Relaxed point defects in Y2Pm2O5Se (P-3m1)

Each is one defect in a periodic cell, named by the atoms that it adds and removes. Nearby atoms may have rearranged, and its site needn't be the most stable one. Unless it was free, the lattice is the bulk crystal's, which may come from another functional.

One O vacancy (O34Pm14Se7Y14, charge +2), loosely relaxed in r2SCAN:
69
Lattice="-7.6604 -6.6341 0 -9.5755 3.317 0 0 0 -12.6889" pbc="T T T"
O -13.108 -3.205 -12.575
O -9.805 -3.112 -12.579
O -11.529 -0.299 -12.575
Y -7.715 -4.251 -11.462
Y -2.032 -1.237 -11.464
Y -7.49 2.179 -11.462
O -9.48 -5.639 -11.44
O -15.462 -2.228 -11.426
O -9.525 1.242 -11.384
Y -11.494 -4.3 -11.321
Y -13.294 -1.161 -11.32
Y -9.669 -1.166 -11.316
Y -5.747 -1.102 -11.32
O -3.837 -2.261 -10.77
O -7.698 -2.181 -10.758
O -5.7 1.13 -10.769
O -11.486 -2.209 -10.551
O -7.688 -4.472 -9.151
O -1.868 -1.095 -9.15
O -7.684 2.265 -9.147
O -11.388 -4.475 -9.048
O -13.502 -1.163 -9.049
O -5.745 -1.101 -9.004
O -9.575 -0.991 -9.043
Pm -9.548 -5.564 -8.371
Pm -15.368 -2.212 -8.378
Pm -7.675 -2.201 -8.42
Pm -3.832 -2.228 -8.425
Pm -5.727 1.12 -8.425
Pm -9.557 1.156 -8.398
Pm -11.488 -2.208 -8.306
Se -7.682 0.036 -6.357
Se -3.796 0.002 -6.351
Se -7.661 -6.632 -6.347
Se -13.438 -3.31 -6.338
Se -9.557 -3.349 -6.333
Se -5.763 -3.348 -6.35
Se -11.471 0.034 -6.34
Pm -5.749 -1.102 -4.383
Pm -7.678 -4.47 -4.301
Pm -11.508 -4.432 -4.264
Pm -13.403 -1.081 -4.264
Pm -9.559 -1.112 -4.269
Pm -1.868 -1.099 -4.315
Pm -7.69 2.252 -4.323
O -11.491 -2.21 -3.686
O -7.659 -2.326 -3.647
O -3.733 -2.146 -3.64
O -5.85 1.166 -3.641
O -9.549 -5.576 -3.542
O -15.369 -2.218 -3.541
O -9.549 1.16 -3.539
O -5.75 -1.1 -2.138
O -11.537 -4.442 -1.922
O -9.537 -1.133 -1.933
O -13.399 -1.05 -1.921
Y -11.488 -2.209 -1.37
Y -7.566 -2.147 -1.374
Y -3.94 -2.149 -1.37
Y -5.744 0.99 -1.369
O -7.711 -4.554 -1.29
O -1.769 -1.082 -1.26
Y -9.747 -5.492 -1.226
Y -15.204 -2.075 -1.227
Y -9.522 0.935 -1.229
O -7.756 2.328 -1.242
O -5.703 -3.009 -0.117
O -7.435 -0.199 -0.11
O -4.125 -0.101 -0.116

One Se vacancy (O35Pm14Se6Y14, charge +2), loosely relaxed in r2SCAN:
69
Lattice="-7.6604 -6.6341 0 -9.5755 3.317 0 0 0 -12.6889" pbc="T T T"
Y -11.571 -4.389 -11.338
Y -7.642 -4.43 -11.338
Y -9.569 -1.194 -11.339
Y -13.338 -1.055 -11.338
Y -5.749 -1.105 -11.297
Y -1.919 -1.09 -11.339
Y -7.678 2.203 -11.337
O -9.599 -5.497 -10.841
O -15.28 -2.206 -10.837
O -9.594 1.065 -10.842
O -7.634 -2.27 -10.746
O -11.493 -2.212 -10.724
O -3.798 -2.157 -10.749
O -5.811 1.111 -10.746
O -7.653 -4.502 -9.023
O -11.534 -4.421 -9.047
O -13.383 -1.066 -9.045
O -9.558 -1.149 -9.045
O -5.749 -1.104 -9.004
O -1.855 -1.06 -9.024
O -7.735 2.243 -9.021
Pm -9.646 -5.483 -8.51
Pm -15.246 -2.175 -8.508
Pm -9.583 1.021 -8.513
Pm -11.496 -2.215 -8.383
Pm -7.643 -2.248 -8.389
Pm -3.813 -2.178 -8.39
Pm -5.783 1.109 -8.39
Se -9.527 -3.402 -6.348
Se -5.793 -3.406 -6.343
Se -13.507 -3.322 -6.349
Se -3.736 0.002 -6.345
Se -11.439 0.089 -6.347
Se -7.712 0.089 -6.349
Pm -11.456 -4.421 -4.309
Pm -13.427 -1.138 -4.308
Pm -9.591 -1.072 -4.307
Pm -5.746 -1.105 -4.309
Pm -7.658 -4.341 -4.182
Pm -1.99 -1.137 -4.181
Pm -7.593 2.169 -4.184
O -9.508 -5.558 -3.671
O -15.387 -2.255 -3.671
O -11.49 -2.209 -3.698
O -9.583 1.185 -3.672
O -7.677 -2.171 -3.646
O -3.855 -2.247 -3.647
O -5.704 1.1 -3.647
O -11.432 -4.427 -1.957
O -13.443 -1.157 -1.957
O -5.744 -1.107 -1.957
O -9.603 -1.047 -1.956
O -7.654 -4.383 -1.851
O -7.63 2.183 -1.853
O -1.955 -1.116 -1.848
Y -9.574 -5.521 -1.357
Y -3.897 -2.272 -1.355
Y -15.319 -2.222 -1.357
Y -11.491 -2.21 -1.4
Y -7.677 -2.124 -1.355
Y -9.582 1.111 -1.357
Y -5.663 1.076 -1.355
O -13.309 -3.359 -0.006
O -5.656 -3.273 -0.002
O -9.593 -3.207 -0.007
O -11.583 -0.068 -0.007
O -7.665 -0.104 -0.002
O -3.916 0.062 0
O -9.569 3.315 0.001

One Se vacancy (O35Pm14Se6Y14, charge +1, atomic moments summing to 0.4 μB), relaxed in r2SCAN:
69
Lattice="-7.6604 -6.6341 0 -9.5755 3.317 0 0 0 -12.6889" pbc="T T T"
O -9.569 3.315 -12.687
Y -11.545 -4.404 -11.327
Y -7.653 -4.431 -11.326
Y -9.568 -1.162 -11.328
Y -13.364 -1.069 -11.327
Y -5.748 -1.103 -11.311
Y -1.913 -1.096 -11.325
Y -7.672 2.212 -11.324
O -9.588 -5.513 -10.82
O -7.644 -2.25 -10.76
O -15.3 -2.209 -10.817
O -3.807 -2.175 -10.762
O -9.585 1.086 -10.818
O -5.789 1.111 -10.757
O -11.493 -2.211 -10.735
O -7.659 -4.465 -9.035
O -11.504 -4.429 -9.036
O -13.406 -1.089 -9.037
O -9.564 -1.114 -9.038
O -5.749 -1.105 -9.022
O -1.881 -1.083 -9.032
O -7.701 2.23 -9.031
Pm -9.602 -5.512 -8.452
Pm -15.295 -2.196 -8.451
Pm -9.578 1.074 -8.45
Pm -11.492 -2.21 -8.396
Pm -7.654 -2.227 -8.403
Pm -3.824 -2.195 -8.403
Pm -5.764 1.106 -8.401
Se -9.555 -3.36 -6.349
Se -5.769 -3.365 -6.347
Se -13.461 -3.315 -6.348
Se -11.472 0.05 -6.348
Se -7.681 0.043 -6.345
Se -3.776 -0.003 -6.347
Pm -11.475 -4.423 -4.297
Pm -13.415 -1.121 -4.296
Pm -9.585 -1.089 -4.294
Pm -5.746 -1.107 -4.294
Pm -7.663 -4.392 -4.242
Pm -1.942 -1.121 -4.239
Pm -7.635 2.196 -4.242
O -9.54 -5.55 -3.662
O -15.36 -2.233 -3.663
O -11.49 -2.211 -3.679
O -7.673 -2.203 -3.654
O -3.832 -2.226 -3.655
O -9.577 1.15 -3.659
O -5.734 1.11 -3.658
O -11.452 -4.427 -1.945
O -7.66 -4.404 -1.873
O -13.432 -1.139 -1.943
O -9.592 -1.066 -1.942
O -5.745 -1.107 -1.947
O -1.935 -1.111 -1.869
O -7.645 2.199 -1.875
Y -9.576 -5.528 -1.369
Y -3.872 -2.255 -1.367
Y -15.326 -2.215 -1.369
Y -11.492 -2.211 -1.385
Y -7.677 -2.155 -1.367
Y -9.575 1.111 -1.368
Y -5.69 1.091 -1.368
O -13.322 -3.353 -0.003
O -5.672 -3.28 -0.005
O -9.592 -3.224 -0.003
O -11.566 -0.058 -0.003
O -7.663 -0.087 -0.006
O -3.906 0.053 -0.004

One Pm vacancy (O35Pm13Se7Y14, charge -3), loosely relaxed in r2SCAN:
69
Lattice="-7.6604 -6.6341 0 -9.5755 3.317 0 0 0 -12.6889" pbc="T T T"
O -9.927 -3.14 -12.604
O -5.428 -3.1 -12.602
O -11.486 -0.002 -12.609
O -9.54 2.921 -12.609
Y -11.491 -4.356 -11.353
Y -7.657 -4.421 -11.435
Y -9.66 -1.163 -11.308
Y -1.821 -1.15 -11.309
Y -5.69 -1.138 -11.349
Y -13.416 -1.005 -11.309
Y -7.715 2.174 -11.35
O -9.543 -5.514 -10.893
O -15.349 -2.195 -10.887
O -7.662 -2.245 -10.886
O -5.743 1.103 -10.858
O -11.59 -2.188 -10.685
O -3.76 -2.138 -10.688
O -9.547 1.011 -10.683
O -11.485 -4.443 -9.085
O -7.661 -4.424 -9.088
O -5.766 -1.102 -9.083
O -7.642 2.223 -9.082
O -9.581 -1.165 -9.034
O -13.458 -1.072 -9.037
O -1.862 -1.08 -9.037
Pm -5.744 1.103 -8.457
Pm -9.547 -5.515 -8.411
Pm -15.351 -2.197 -8.409
Pm -11.512 -2.221 -8.362
Pm -7.665 -2.246 -8.406
Pm -3.83 -2.191 -8.361
Pm -9.559 1.093 -8.36
Se -7.654 -6.612 -6.391
Se -13.428 -3.326 -6.38
Se -9.563 -3.347 -6.389
Se -5.777 -3.326 -6.387
Se -11.488 -0.002 -6.362
Se -7.639 -0.011 -6.383
Se -3.826 0.021 -6.381
Pm -11.429 -4.43 -4.308
Pm -9.549 -1.186 -4.306
Pm -5.781 -1.157 -4.307
Pm -13.486 -1.087 -4.303
Pm -1.859 -1.047 -4.305
Pm -7.686 2.265 -4.308
O -11.534 -2.208 -3.687
O -3.808 -2.177 -3.683
O -9.557 1.066 -3.687
O -5.743 1.103 -3.695
O -9.697 -5.6 -3.55
O -15.2 -2.284 -3.549
O -7.659 -2.078 -3.549
O -11.525 -4.406 -1.913
O -9.634 -1.132 -1.915
O -5.718 -1.083 -1.909
O -1.865 -1.147 -1.91
O -13.399 -1.044 -1.907
O -7.652 2.168 -1.917
Y -9.655 -5.583 -1.399
Y -15.239 -2.258 -1.398
Y -11.53 -2.213 -1.393
Y -3.813 -2.175 -1.392
Y -7.669 -2.122 -1.399
Y -9.551 1.068 -1.392
Y -5.741 1.105 -1.426
O -7.663 -4.427 -1.074
O -13.428 -3.281 -0.076
O -7.692 -0.039 -0.075
O -3.785 0.001 -0.083

One Y vacancy (O35Pm14Se7Y13, charge -3), loosely relaxed in r2SCAN:
69
Lattice="-7.6604 -6.6341 0 -9.5755 3.317 0 0 0 -12.6889" pbc="T T T"
O -9.999 -3.193 -12.682
O -9.484 2.887 -12.683
O -11.488 -0.007 -12.64
Y -11.545 -4.345 -11.31
Y -9.694 -1.187 -11.292
Y -1.786 -1.168 -11.293
Y -5.657 -1.09 -11.311
Y -13.415 -0.965 -11.293
Y -7.7 2.128 -11.311
O -9.866 -5.705 -10.853
O -15.03 -2.369 -10.855
O -7.67 -1.876 -10.85
O -11.614 -2.167 -10.665
O -3.738 -2.127 -10.674
O -9.551 0.979 -10.668
O -5.747 1.11 -10.741
O -11.516 -4.376 -8.998
O -7.664 -4.422 -8.96
O -9.64 -1.184 -8.981
O -5.696 -1.1 -8.998
O -1.817 -1.124 -8.984
O -13.444 -1.009 -8.983
O -7.687 2.169 -9
Pm -9.551 -5.505 -8.564
Pm -15.356 -2.199 -8.564
Pm -7.653 -2.244 -8.561
Pm -5.745 1.109 -8.403
Pm -11.557 -2.199 -8.342
Pm -3.791 -2.159 -8.346
Pm -9.554 1.045 -8.344
Se -7.665 -6.618 -6.342
Se -13.457 -3.302 -6.344
Se -9.563 -3.321 -6.343
Se -5.757 -3.324 -6.344
Se -11.485 0.005 -6.288
Se -7.653 -0.038 -6.345
Se -3.785 0.035 -6.345
Pm -11.47 -4.423 -4.325
Pm -7.658 -4.419 -4.266
Pm -13.434 -1.088 -4.257
Pm -9.569 -1.134 -4.255
Pm -5.756 -1.116 -4.329
Pm -1.888 -1.084 -4.255
Pm -7.666 2.234 -4.322
O -11.514 -2.207 -3.674
O -3.818 -2.186 -3.675
O -9.562 1.088 -3.672
O -5.746 1.111 -3.721
O -9.537 -5.514 -3.62
O -15.347 -2.182 -3.621
O -7.665 -2.247 -3.623
O -11.443 -4.471 -2.029
O -5.812 -1.113 -2.034
O -7.641 2.283 -2.024
O -13.458 -1.107 -1.907
O -9.538 -1.148 -1.908
O -1.897 -1.054 -1.907
O -7.661 -4.422 -1.783
Y -11.531 -2.275 -1.377
Y -3.871 -2.135 -1.38
Y -9.497 1.102 -1.376
Y -5.744 1.111 -1.41
Y -9.613 -5.5 -1.286
Y -15.322 -2.248 -1.287
Y -7.609 -2.192 -1.289
O -13.277 -3.438 -0.18
O -4.013 -0.04 -0.182
O -7.606 0.177 -0.178
O -5.44 -3.011 -0.009

One interstitial O atom (O36Pm14Se7Y14, charge -2), loosely relaxed in r2SCAN:
71
Lattice="-7.6604 -6.6341 0 -9.5755 3.317 0 0 0 -12.6889" pbc="T T T"
O -15.31 -2.381 -11.578
Y -11.461 -4.399 -11.367
Y -7.708 1.998 -11.441
Y -9.68 -1.103 -11.332
Y -1.829 -1.107 -11.349
Y -7.523 -4.294 -11.221
Y -5.763 -1.279 -11.241
Y -13.501 -1.049 -11.212
O -9.522 -5.532 -10.871
O -3.713 -2.169 -10.901
O -5.768 1.029 -10.875
O -7.792 -2.144 -10.803
O -11.554 -2.226 -10.749
O -9.578 1.083 -10.691
O -5.736 -3.509 -9.853
O -7.674 2.334 -9.152
O -11.497 -4.48 -9.079
O -7.821 -4.57 -8.995
O -13.262 -1.262 -8.973
O -1.95 -1.188 -9.035
O -9.544 -1.126 -8.997
O -5.745 -0.988 -9
Pm -7.569 -2.302 -8.477
Pm -3.937 -2.326 -8.502
Pm -5.791 1.173 -8.468
Pm -9.652 -5.649 -8.424
Pm -11.401 -2.284 -8.384
Pm -15.332 -2.094 -8.393
Pm -9.571 1.094 -8.395
Se -9.514 -3.39 -6.35
Se -3.88 -0.065 -6.374
Se -11.515 -0.041 -6.367
Se -7.654 -0.015 -6.376
Se -9.549 3.282 -6.355
Se -13.424 -3.338 -6.345
Se -5.753 -3.349 -6.308
Pm -11.44 -4.465 -4.361
Pm -1.936 -1.185 -4.369
Pm -7.642 -4.48 -4.253
Pm -13.425 -1.154 -4.257
Pm -9.585 -1.152 -4.344
Pm -5.776 -1.12 -4.304
Pm -7.644 2.181 -4.269
O -9.512 -5.629 -3.711
O -7.663 -2.276 -3.665
O -3.906 -2.27 -3.681
O -11.523 -2.249 -3.693
O -9.556 1.074 -3.715
O -5.709 1.109 -3.696
O -15.323 -2.259 -3.625
O -11.342 -4.495 -2.073
O -9.585 -1.169 -2.057
O -2.001 -1.232 -2.073
O -5.792 -1.07 -1.966
O -7.602 2.183 -1.859
O -7.656 -4.486 -1.81
O -13.458 -1.134 -1.82
Y -9.559 -5.722 -1.416
Y -11.455 -2.29 -1.377
Y -7.708 -2.193 -1.368
Y -3.909 -2.194 -1.391
Y -9.634 1.013 -1.42
Y -5.579 1.138 -1.418
Y -15.329 -2.283 -1.29
O -13.029 -3.563 -0.167
O -3.752 -0.009 -0.172
O -9.813 2.956 -0.168
O -9.689 -3.154 -0.011
O -5.829 -3.068 -0.04
O -11.344 -0.044 -0.046
O -7.907 -0.037 -0.024

One interstitial Se atom (O35Pm14Se8Y14, charge -2), loosely relaxed in r2SCAN:
71
Lattice="-7.6604 -6.6341 0 -9.5755 3.317 0 0 0 -12.6889" pbc="T T T"
O -5.977 -2.962 -12.667
O -4.035 -0.394 -12.66
O -7.218 0.004 -12.659
O -13.162 -3.643 -12.627
O -9.426 -2.944 -12.634
O -11.91 -0.044 -12.63
O -9.716 -5.456 -11.654
O -9.569 0.954 -11.687
O -15.191 -2.133 -11.643
Y -7.656 -4.208 -11.368
Y -2.128 -1.215 -11.384
Y -7.463 2.096 -11.383
Y -11.535 -4.372 -11.284
Y -9.587 -1.162 -11.295
Y -13.348 -1.087 -11.283
Y -5.748 -1.11 -11.251
O -11.487 -2.205 -10.686
O -3.918 -2.313 -10.596
O -7.71 -2.092 -10.606
O -5.615 1.082 -10.604
Se -9.582 3.298 -10.07
O -11.292 -4.431 -8.996
O -13.515 -1.277 -8.995
O -9.661 -0.917 -9.001
O -7.636 -4.188 -8.916
O -2.141 -1.202 -8.891
O -5.752 -1.107 -8.877
O -7.462 2.079 -8.899
Pm -11.489 -2.208 -8.351
Pm -3.934 -2.329 -8.292
Pm -7.718 -2.074 -8.298
Pm -5.6 1.079 -8.297
Pm -9.476 -5.562 -8.236
Pm -15.4 -2.289 -8.24
Pm -9.604 1.209 -8.22
Se -5.809 -3.362 -6.253
Se -13.373 -3.326 -6.266
Se -9.59 -3.286 -6.268
Se -11.511 -0.027 -6.263
Se -7.653 -6.627 -6.192
Se -3.776 -0.019 -6.25
Se -7.669 0.07 -6.25
Pm -5.747 -1.105 -4.323
Pm -11.427 -4.429 -4.2
Pm -7.678 -4.38 -4.182
Pm -13.447 -1.158 -4.203
Pm -1.94 -1.133 -4.18
Pm -9.603 -1.038 -4.197
Pm -7.619 2.212 -4.177
O -3.854 -2.289 -3.654
O -7.719 -2.145 -3.652
O -5.668 1.122 -3.65
O -9.531 -5.566 -3.617
O -15.384 -2.226 -3.614
O -11.49 -2.211 -3.569
O -9.561 1.174 -3.62
O -5.747 -1.107 -2.092
O -7.675 -4.288 -1.854
O -11.362 -4.431 -1.843
O -13.479 -1.219 -1.847
O -2.022 -1.171 -1.848
O -9.64 -0.978 -1.84
O -7.544 2.161 -1.841
Y -3.96 -2.263 -1.356
Y -7.641 -2.073 -1.352
Y -5.637 1.017 -1.353
Y -9.465 -5.583 -1.264
Y -15.435 -2.262 -1.26
Y -11.492 -2.21 -1.327
Y -9.575 1.247 -1.268
O -7.662 -6.616 -0.47

One interstitial Pm atom (O35Pm15Se7Y14, charge +3), loosely relaxed in r2SCAN:
71
Lattice="-7.6604 -6.6341 0 -9.5755 3.317 0 0 0 -12.6889" pbc="T T T"
O -6.015 -2.965 -12.675
O -4.025 -0.424 -12.681
O -7.192 0.041 -12.681
O -13.086 -3.475 -12.478
O -9.59 -2.961 -12.472
O -11.819 -0.184 -12.483
Y -7.736 -3.838 -11.557
Y -2.401 -1.462 -11.571
Y -7.109 1.985 -11.577
O -9.536 -5.569 -11.378
O -9.564 1.164 -11.435
O -15.373 -2.243 -11.337
Y -11.379 -4.31 -11.213
Y -13.375 -1.254 -11.209
Y -9.724 -1.06 -11.217
Y -5.749 -1.106 -11.241
Pm -9.584 3.302 -10.734
O -3.996 -2.395 -10.59
O -7.746 -1.978 -10.596
O -5.503 1.064 -10.6
O -11.491 -2.204 -10.537
O -7.673 -4.588 -9.204
O -1.76 -1.027 -9.206
O -7.815 2.284 -9.204
O -11.364 -4.44 -8.937
O -13.489 -1.203 -8.933
O -5.751 -1.104 -8.876
O -9.622 -0.973 -8.94
Pm -7.686 -2.181 -8.311
Pm -3.85 -2.242 -8.307
Pm -5.716 1.108 -8.315
Pm -15.312 -2.212 -8.158
Pm -11.491 -2.207 -8.239
Pm -9.587 -5.514 -8.14
Pm -9.587 1.095 -8.117
Se -13.403 -3.352 -6.269
Se -9.552 -3.287 -6.265
Se -5.785 -3.343 -6.31
Se -11.528 0.011 -6.261
Se -7.658 0.04 -6.298
Se -3.799 -0.02 -6.306
Se -7.656 -6.629 -6.222
Pm -5.744 -1.109 -4.381
Pm -11.411 -4.422 -4.21
Pm -7.7 -4.384 -4.178
Pm -13.448 -1.177 -4.213
Pm -1.924 -1.149 -4.175
Pm -9.62 -1.03 -4.201
Pm -7.614 2.226 -4.172
O -3.852 -2.296 -3.677
O -7.722 -2.139 -3.676
O -5.661 1.12 -3.674
O -9.534 -5.601 -3.556
O -15.412 -2.21 -3.554
O -11.492 -2.212 -3.558
O -9.531 1.185 -3.551
O -5.743 -1.115 -2.123
O -11.361 -4.455 -1.788
O -7.75 -4.268 -1.761
O -13.5 -1.206 -1.799
O -9.617 -0.971 -1.779
O -1.996 -1.244 -1.743
O -7.489 2.217 -1.736
Y -4.018 -2.309 -1.454
Y -5.565 0.974 -1.451
Y -7.644 -1.997 -1.45
Y -9.507 -5.635 -1.279
Y -15.457 -2.199 -1.284
Y -11.497 -2.211 -1.303
Y -9.508 1.23 -1.266
O -7.655 -6.606 -0.334

One interstitial Pm atom (O35Pm15Se7Y14, charge +2, atomic moments summing to 0.8 μB), loosely relaxed in r2SCAN:
71
Lattice="-7.6604 -6.6341 0 -9.5755 3.317 0 0 0 -12.6889" pbc="T T T"
O -7.208 0.026 -12.684
O -13.078 -3.487 -12.515
O -9.601 -2.98 -12.504
O -11.856 -0.17 -12.525
Y -7.729 -3.928 -11.562
Y -2.386 -1.41 -11.6
Y -7.12 2.012 -11.587
O -9.585 1.141 -11.494
O -9.56 -5.58 -11.376
O -15.34 -2.256 -11.306
Y -11.38 -4.318 -11.212
Y -13.382 -1.218 -11.208
Y -9.706 -1.073 -11.234
Y -5.759 -1.112 -11.241
O -3.977 -2.36 -10.602
O -11.497 -2.193 -10.556
O -7.744 -2.016 -10.625
O -5.515 1.064 -10.607
Pm -9.578 3.26 -10.604
O -7.687 -4.574 -9.222
O -1.786 -1.008 -9.199
O -7.811 2.275 -9.21
O -9.619 -0.975 -8.966
O -11.367 -4.429 -8.943
O -13.481 -1.155 -8.93
O -5.758 -1.111 -8.891
Pm -11.494 -2.197 -8.264
Pm -7.682 -2.196 -8.346
Pm -3.822 -2.21 -8.325
Pm -5.736 1.114 -8.327
Pm -15.295 -2.211 -8.18
Pm -9.598 -5.508 -8.136
Pm -9.582 1.087 -8.123
Se -13.389 -3.355 -6.267
Se -9.562 -3.265 -6.26
Se -5.768 -3.335 -6.306
Se -7.655 0.023 -6.285
Se -3.813 -0.01 -6.285
Se -17.226 -3.309 -6.218
Se -11.541 -0.001 -6.243
Pm -5.75 -1.114 -4.368
Pm -11.413 -4.423 -4.199
Pm -7.697 -4.388 -4.173
Pm -13.444 -1.178 -4.209
Pm -1.921 -1.145 -4.159
Pm -9.617 -1.023 -4.183
Pm -7.617 2.225 -4.162
O -3.846 -2.297 -3.664
O -7.731 -2.149 -3.657
O -5.663 1.119 -3.665
O -15.415 -2.213 -3.551
O -11.485 -2.214 -3.552
O -9.53 -5.6 -3.55
O -9.531 1.192 -3.543
O -5.75 -1.125 -2.125
O -11.357 -4.46 -1.805
O -7.743 -4.269 -1.76
O -13.502 -1.217 -1.822
O -9.615 -0.961 -1.769
O -1.996 -1.229 -1.723
O -7.485 2.218 -1.727
Y -4.017 -2.323 -1.44
Y -7.649 -2.011 -1.424
Y -5.56 0.968 -1.439
Y -9.501 -5.622 -1.263
Y -15.45 -2.198 -1.273
Y -11.5 -2.215 -1.298
Y -9.505 1.242 -1.245
O -7.642 -6.584 -0.296
O -5.968 -3 0.001
O -4.044 -0.389 -0.015

One interstitial Y atom (O35Pm14Se7Y15, charge +3), loosely relaxed in r2SCAN:
71
Lattice="-7.6604 -6.6341 0 -9.5755 3.317 0 0 0 -12.6889" pbc="T T T"
O -6.005 -2.983 -12.673
O -4.009 -0.398 -12.678
O -7.213 0.042 -12.679
O -13.101 -3.465 -12.474
O -9.596 -2.989 -12.467
O -11.794 -0.177 -12.478
Y -2.386 -1.449 -11.551
Y -7.126 1.991 -11.557
Y -7.735 -3.859 -11.54
O -9.568 1.205 -11.364
O -9.498 -5.586 -11.278
O -15.405 -2.267 -11.274
Y -11.371 -4.317 -11.217
Y -13.383 -1.256 -11.217
Y -9.724 -1.055 -11.223
Y -5.749 -1.106 -11.246
Y -9.578 3.303 -10.738
O -3.993 -2.392 -10.596
O -7.745 -1.983 -10.602
O -5.507 1.063 -10.602
O -11.493 -2.205 -10.549
O -7.664 -4.608 -9.224
O -1.734 -1.021 -9.232
O -7.838 2.297 -9.23
O -11.373 -4.436 -8.945
O -13.483 -1.2 -8.944
O -5.75 -1.103 -8.884
O -9.624 -0.981 -8.949
Pm -7.684 -2.181 -8.317
Pm -3.851 -2.243 -8.314
Pm -5.718 1.109 -8.317
Pm -9.582 -5.52 -8.19
Pm -15.314 -2.214 -8.192
Pm -11.492 -2.209 -8.245
Pm -9.582 1.098 -8.152
Se -13.41 -3.351 -6.275
Se -9.543 -3.299 -6.277
Se -5.779 -3.345 -6.316
Se -11.529 0.018 -6.266
Se -7.662 0.033 -6.306
Se -3.789 -0.017 -6.315
Se -7.665 -6.622 -6.236
Pm -5.744 -1.107 -4.381
Pm -11.417 -4.421 -4.215
Pm -7.698 -4.389 -4.19
Pm -13.446 -1.175 -4.214
Pm -1.919 -1.146 -4.184
Pm -9.615 -1.033 -4.204
Pm -7.621 2.228 -4.182
O -3.849 -2.292 -3.676
O -7.718 -2.144 -3.675
O -5.669 1.122 -3.674
O -9.539 -5.597 -3.558
O -15.409 -2.208 -3.556
O -11.49 -2.21 -3.555
O -9.531 1.18 -3.552
O -5.741 -1.114 -2.115
O -11.367 -4.457 -1.786
O -7.749 -4.281 -1.772
O -13.502 -1.2 -1.789
O -1.986 -1.235 -1.752
O -9.612 -0.973 -1.767
O -7.505 2.224 -1.741
Y -4.008 -2.298 -1.449
Y -7.639 -2.01 -1.447
Y -5.581 0.981 -1.449
Y -9.508 -5.636 -1.29
Y -15.463 -2.199 -1.289
Y -11.498 -2.213 -1.3
Y -9.509 1.234 -1.271
O -7.665 -6.601 -0.284

One interstitial Y atom (O35Pm14Se7Y15, charge +2, atomic moments summing to 0.6 μB), relaxed in r2SCAN:
71
Lattice="-7.6604 -6.6341 0 -9.5755 3.317 0 0 0 -12.6889" pbc="T T T"
O -7.277 0.085 -12.656
O -11.986 -0.18 -12.574
O -13.16 -3.333 -12.472
O -9.513 -3.016 -12.492
Y -2.434 -1.454 -11.637
Y -7.67 -3.952 -11.505
O -9.711 1.182 -11.508
Y -7.102 2.107 -11.5
O -9.531 -5.653 -11.44
Y -11.36 -4.288 -11.232
Y -13.401 -1.245 -11.151
Y -9.64 -1.065 -11.238
Y -5.769 -1.091 -11.246
O -15.412 -2.253 -10.883
O -5.473 1.064 -10.672
Y -9.646 3.218 -10.65
O -4.017 -2.341 -10.59
O -11.433 -2.163 -10.609
O -7.713 -2.031 -10.621
O -8.001 2.145 -9.279
O -7.756 -4.606 -9.225
O -1.725 -0.997 -9.215
O -11.275 -4.47 -8.994
O -9.599 -0.992 -8.969
O -5.782 -1.064 -8.906
O -13.417 -1.044 -8.891
Pm -5.715 1.185 -8.37
Pm -15.233 -2.261 -8.346
Pm -11.527 -2.238 -8.304
Pm -7.679 -2.2 -8.329
Pm -3.856 -2.166 -8.319
Pm -9.554 -5.52 -8.089
Pm -9.616 1.05 -8.069
Se -13.392 -3.36 -6.27
Se -5.771 -3.365 -6.348
Se -9.585 -3.253 -6.258
Se -7.638 0.021 -6.29
Se -3.824 0.009 -6.274
Se -17.18 -3.322 -6.222
Se -11.559 -0.005 -6.233
Pm -5.749 -1.138 -4.366
Pm -13.439 -1.165 -4.264
Pm -11.423 -4.423 -4.172
Pm -7.71 -4.39 -4.233
Pm -1.9 -1.127 -4.153
Pm -9.626 -1.019 -4.174
Pm -7.598 2.207 -4.195
O -3.821 -2.266 -3.663
O -7.751 -2.153 -3.666
O -15.413 -2.212 -3.621
O -5.648 1.077 -3.65
O -9.547 -5.588 -3.543
O -11.482 -2.214 -3.542
O -9.526 1.191 -3.531
O -5.79 -1.168 -2.099
O -13.497 -1.204 -1.919
O -7.728 -4.299 -1.847
O -7.46 2.233 -1.804
O -11.377 -4.461 -1.705
O -9.623 -0.952 -1.722
O -1.93 -1.187 -1.642
Y -4.011 -2.338 -1.449
Y -15.412 -2.179 -1.393
Y -7.683 -2.072 -1.432
Y -5.593 0.927 -1.421
Y -11.544 -2.169 -1.288
Y -9.464 -5.586 -1.242
Y -9.426 1.262 -1.223
O -17.026 -3.185 -0.197
O -5.963 -3.115 -0.001
O -4.099 -0.442 -0.036
